Relaxed crystal structures

Li3SrTaO5 (P-1), relaxed in r2SCAN:
{"group": "P-1", "cell": {"a": 5.676, "b": 8.148, "c": 5.666, "alpha": 103.08, "beta": 106.6, "gamma": 100.86}, "sites": [["Ta", "2i", 0.1994, 0.1851, 0.5669], ["Sr", "2i", 0.3459, 0.4065, 0.1793], ["Li", "2i", 0.643, 0.1179, 0.2379], ["Li", "2i", 0.7147, 0.201, 0.8128], ["Li", "1a", 0, 0, 0], ["Li", "1g", 0, 0.5, 0.5], ["O", "2i", 0.8781, 0.0669, 0.641], ["O", "2i", 0.52, 0.2767, 0.5186], ["O", "2i", 0.1949, 0.4189, 0.7508], ["O", "2i", 0.407, 0.1469, 0.8907], ["O", "2i", -0.0081, 0.2216, 0.2427]]}

Li3SrTaO5 (P-1), relaxed in r2SCAN:
{"group": "P-1", "cell": {"a": 5.968, "b": 8.181, "c": 5.347, "alpha": 103.41, "beta": 103.67, "gamma": 96.1}, "sites": [["Ta", "2i", 0.1782, 0.1813, 0.5716], ["Li", "2i", 0.2642, 0.2889, 0.1356], ["Li", "2i", 0.5968, 0.1046, 0.2448], ["Sr", "2i", 0.7447, 0.3145, 0.8838], ["Li", "1a", 0, 0, 0], ["Li", "1g", 0, 0.5, 0.5], ["O", "2i", 0.8747, 0.0607, 0.6527], ["O", "2i", 0.4435, 0.2599, 0.4633], ["O", "2i", 0.1401, 0.3935, 0.8132], ["O", "2i", 0.376, 0.1313, 0.89], ["O", "2i", -0.0258, 0.2431, 0.2669]]}

Li3SrTaO5 (P-1), relaxed in r2SCAN:
{"group": "P-1", "cell": {"a": 5.38, "b": 8.882, "c": 6.103, "alpha": 105, "beta": 97.13, "gamma": 111.94}, "sites": [["Ta", "2i", 0.237, 0.2044, 0.5912], ["Li", "2i", 0.4425, 0.3776, 0.0759], ["Li", "2i", 0.6551, 0.0869, 0.3454], ["Li", "2i", 0.77, 0.2433, 0.7855], ["Sr", "1a", 0, 0, 0], ["Sr", "1g", 0, 0.5, 0.5], ["O", "2i", 0.8419, 0.0477, 0.6224], ["O", "2i", 0.5868, 0.2823, 0.5232], ["O", "2i", 0.2284, 0.4046, 0.809], ["O", "2i", 0.4114, 0.1588, 0.8662], ["O", "2i", 0.0476, 0.2355, 0.3238]]}
